Relaxed structures: P-3m1 Ta2C(0001) on Fm-3m Cs2GeF6(111)

4 cells of Ta2C(0001) on 1 of Cs2GeF6(111), with [1-210] along [10-1]; the film is strained by +0.7% and +0.7% in the plane and −0.4% along its normal. The learned potential PET-MAD placed the film on the substrate, for up to three pairs of terminations. DFT then relaxed up to 6 Å on each side of the interface, with the rest of the substrate held and the rest of the film rigid, and the same atoms of each slab alone.

The interface (12 C, 8 Cs, 24 F, 4 Ge and 24 Ta atoms), relaxed in r2SCAN+rVV10:
72
Lattice="6.248 0 0 -3.124 5.4109 0 0 0 48" pbc="T T F"
Cs 0.001 3.604 7.226
F 1.285 0.745 7.429
F 4.955 0.741 7.43
F 3.121 3.922 7.429
Ge 6.247 0 8.444
F -0.006 1.473 9.504
F -1.85 4.674 9.503
F 1.847 4.672 9.503
Cs 3.127 1.805 9.783
Cs 0 0 12.338
F 3.124 0.324 12.567
F 1.842 2.544 12.567
F 4.406 2.544 12.567
Ge 3.124 1.804 13.613
F 1.842 1.064 14.66
F 4.406 1.064 14.66
F 3.124 3.284 14.66
Cs 0 3.607 14.889
Cs 3.124 1.804 17.439
F 0 2.127 17.668
F -1.282 4.347 17.668
F 1.282 4.347 17.668
Ge 0 3.607 18.715
F -1.282 2.867 19.761
F 1.282 2.867 19.761
F 0 5.087 19.761
Cs 0 0 19.99
Cs 0 3.609 22.584
F 1.322 0.763 22.877
F 4.92 0.762 22.895
F 3.121 3.88 22.91
Ge 0.004 0.009 23.976
Cs 3.123 1.805 25.306
F -0.02 1.924 26.311
F -1.469 4.469 26.313
F 1.461 4.487 26.31
Ta -0.001 1.782 28.276
Ta -1.611 4.55 28.273
Ta 1.591 4.54 28.276
Ta 3.105 1.828 28.486
C -0.012 3.627 29.498
C 1.533 0.907 29.609
C 4.697 0.908 29.596
C 3.116 3.649 29.609
Ta -0.009 0.017 30.818
Ta 3.119 0.005 30.804
Ta -1.558 2.727 30.804
Ta 1.546 2.727 30.811
Ta -0.018 1.827 33.257
Ta 3.107 1.827 33.257
Ta -1.579 4.532 33.257
Ta 1.545 4.532 33.257
C 1.545 0.925 34.501
C 4.668 0.925 34.501
C -0.018 3.63 34.501
C 3.107 3.63 34.501
Ta 3.107 0.023 35.745
Ta 6.231 0.023 35.745
Ta 1.545 2.728 35.745
Ta 4.669 2.728 35.745
Ta -0.018 1.834 38.159
Ta 3.106 1.834 38.159
Ta -1.58 4.539 38.159
Ta 1.544 4.539 38.159
C 1.543 0.931 39.389
C 4.667 0.931 39.389
C -0.019 3.637 39.389
C 3.105 3.637 39.389
Ta 3.104 0.026 40.643
Ta 6.228 0.026 40.643
Ta 1.542 2.732 40.643
Ta 4.666 2.732 40.643

The slab of Fm-3m Cs2GeF6(111) alone (8 Cs, 24 F and 4 Ge atoms), relaxed in r2SCAN+rVV10:
36
Lattice="6.248 0 0 -3.124 5.4109 0 0 0 32" pbc="T T F"
Cs 0.001 3.604 7.057
F 1.285 0.745 7.26
F 4.955 0.741 7.261
F 3.121 3.922 7.26
Ge 6.247 0 8.276
F -0.006 1.473 9.335
F -1.85 4.674 9.334
F 1.847 4.672 9.335
Cs 3.127 1.805 9.614
Cs 0 0 12.169
F 3.124 0.324 12.398
F 1.842 2.544 12.398
F 4.406 2.544 12.398
Ge 3.124 1.804 13.444
F 1.842 1.064 14.491
F 4.406 1.064 14.491
F 3.124 3.284 14.491
Cs 0 3.607 14.72
Cs 3.124 1.804 17.27
F 0 2.127 17.499
F -1.282 4.347 17.499
F 1.282 4.347 17.499
Ge 0 3.607 18.546
F -1.282 2.867 19.592
F 1.282 2.867 19.592
F 0 5.087 19.592
Cs 0 0 19.821
Cs 0.003 3.61 22.379
F 1.279 0.739 22.659
F 4.972 0.74 22.657
F 3.123 3.94 22.662
Ge 0.001 0.006 23.718
F -0.001 1.497 24.729
F -1.836 4.673 24.735
F 1.834 4.674 24.733
Cs 3.125 1.812 24.943

The strained slab of P-3m1 Ta2C(0001) alone (12 C and 24 Ta atoms), relaxed in r2SCAN+rVV10:
36
Lattice="6.248 0 0 -3.124 5.4109 0 0 0 25.6" pbc="T T F"
Ta -0.008 1.821 6.657
Ta 3.116 1.821 6.657
Ta -1.57 4.527 6.657
Ta 1.554 4.527 6.657
C 1.555 0.919 7.869
C 4.679 0.919 7.869
C -0.007 3.624 7.869
C 3.117 3.624 7.869
Ta -0.004 0.015 9.107
Ta 3.12 0.015 9.107
Ta -1.566 2.721 9.107
Ta 1.558 2.721 9.107
Ta -0.01 1.822 11.557
Ta 3.114 1.822 11.557
Ta -1.572 4.528 11.557
Ta 1.552 4.528 11.557
C 1.552 0.92 12.801
C 4.676 0.92 12.801
C -0.01 3.626 12.801
C 3.114 3.626 12.801
Ta -0.01 0.019 14.045
Ta 3.114 0.019 14.045
Ta -1.572 2.724 14.045
Ta 1.552 2.724 14.045
Ta -0.01 1.829 16.459
Ta 3.114 1.829 16.459
Ta -1.573 4.535 16.459
Ta 1.552 4.535 16.459
C 1.551 0.927 17.689
C 4.675 0.927 17.689
C -0.011 3.632 17.689
C 3.113 3.632 17.689
Ta -0.012 0.022 18.942
Ta 3.112 0.022 18.942
Ta -1.574 2.727 18.942
Ta 1.55 2.727 18.942
